Relaxed surfaces of CsErS2 (R-3m)

Miller indices refer to the conventional cell with roughly a = 4.0 Å, c = 23.9 Å. A slab's termination, or an adsorbate's site, needn't be the most stable one. Unless it was free, the lattice is the bulk crystal's, which may come from another functional.

A (10-14) slab (5 Cs, 5 Er and 10 S atoms), relaxed in r2SCAN:
20
Lattice="4.0403 0 0 0 9.3019 0 0 0 29.0538" pbc="T T F"
Cs 2.02 3.938 8.068
S 0 6.877 8.242
S 0 1.148 8.748
Er 2.02 8.567 8.743
S 2.02 8.62 11.333
Er 0 1.201 11.494
Cs 0 5.745 11.475
S 2.02 3 11.754
S 0 1.072 14.233
Er 2.02 2.896 14.527
Cs 2.02 7.547 14.527
S 0 4.72 14.821
S 2.02 2.793 17.3
Cs 0 0.048 17.579
Er 0 4.591 17.559
S 2.02 6.474 17.721
S 0 4.644 20.306
Er 2.02 6.527 20.311
S 0 8.217 20.812
Cs 2.02 1.854 20.985

A (0001) slab (4 Cs, 4 Er and 8 S atoms), relaxed in r2SCAN:
16
Lattice="4.0403 0 0 0 6.998 0 0 0 32.4748" pbc="T T F"
Cs 0 0.018 8.546
S 0 2.324 10.777
S 2.02 5.84 10.759
Er 2.02 1.186 12.231
Er 0 4.642 12.198
S 2.02 3.513 13.66
S 0 6.981 13.666
Cs 0 2.329 16.243
Cs 2.02 5.835 16.232
S 2.02 1.183 18.809
S 0 4.651 18.815
Er 0 6.978 20.244
Er 2.02 3.522 20.276
S 0 2.325 21.716
S 2.02 5.84 21.697
Cs 2.02 1.148 23.929

A (10-17) slab (12 Cs, 12 Er and 24 S atoms), relaxed in r2SCAN:
48
Lattice="8.0806 0 0 -2.0202 11.4637 0 0 0 31.1176" pbc="T T F"
Cs 6.061 10.901 8.023
S -0.012 8.69 9.252
S 4.053 8.69 9.252
S 0.008 5.133 9.684
S 4.033 5.148 9.694
Er 2.019 6.933 9.723
Er 6.063 6.901 9.769
Cs 2.058 2.432 10.445
Cs 6.021 2.428 10.439
S 6.061 11.346 11.58
S 2.02 11.344 11.653
Er 0.012 9.536 11.857
Er 4.028 9.535 11.855
S 2.019 7.669 12.203
S 6.061 7.672 12.235
Cs 0.005 4.937 13.138
Cs 4.036 4.945 13.147
S 6.06 2.35 14.096
S 2.021 2.35 14.112
Er -0.001 0.519 14.31
Er 4.041 0.511 14.317
S -0.009 10.139 14.52
S 4.05 10.138 14.52
Cs 2.018 7.476 15.549
Cs 6.063 7.476 15.568
S 0.009 4.812 16.597
S 4.031 4.813 16.598
Er 2.021 2.969 16.808
Er 6.06 2.977 16.801
S -0.001 1.138 17.006
S 4.041 1.138 17.021
Cs -0.005 10.015 17.98
Cs 4.045 10.007 17.97
S 2.019 7.28 18.882
S 6.061 7.283 18.915
Er -0.012 5.416 19.261
Er 4.052 5.417 19.263
S 2.02 3.606 19.537
S 6.061 3.608 19.465
Cs -0.038 1.056 20.672
Cs 4.08 1.06 20.678
Er 2.018 8.05 21.349
Er 6.062 8.019 21.395
S -0.008 9.819 21.434
S 4.048 9.804 21.424
S 0.012 6.262 21.866
S 4.028 6.261 21.866
Cs 2.02 4.051 23.095

A (10-11) slab (10 Cs, 10 Er and 20 S atoms), relaxed in r2SCAN:
40
Lattice="8.0806 0 0 -2.0202 8.1315 0 0 0 33.6941" pbc="T T F"
Cs -0.004 0.876 7.313
S 1.993 2.896 8.933
S 6.087 2.915 8.919
Er 4.036 4.134 10.112
Er 0.004 4.177 10.149
S 6.047 5.889 10.844
S 2.035 5.854 10.882
Cs 2.05 0.43 11.383
Cs 6.032 0.437 11.372
S -0.007 3.161 12.532
S 4.047 3.159 12.518
Er 2.023 4.833 13.418
Er 6.057 4.846 13.412
S 0.001 6.42 14.32
S 4.039 6.421 14.323
Cs -0.001 0.979 15.098
Cs 4.041 0.98 15.104
S 2.021 3.721 15.909
S 6.06 3.727 15.9
Er 0 5.32 16.847
Er 4.04 5.32 16.847
S 2.021 6.913 17.794
S 6.06 6.919 17.785
Cs 2.021 1.53 18.597
Cs 6.06 1.529 18.59
S -0.001 4.221 19.374
S 4.042 4.22 19.372
Er 2.023 5.795 20.282
Er 6.057 5.808 20.276
S 0.007 7.479 21.162
S 4.033 7.482 21.176
Cs -0.029 2.08 22.311
Cs 4.069 2.072 22.322
S 6.046 4.787 22.812
S 2.034 4.752 22.85
Er -0.004 6.464 23.545
Er 4.044 6.507 23.582
S 1.993 7.726 24.775
S 6.088 7.745 24.761
Cs 2.024 1.633 26.381
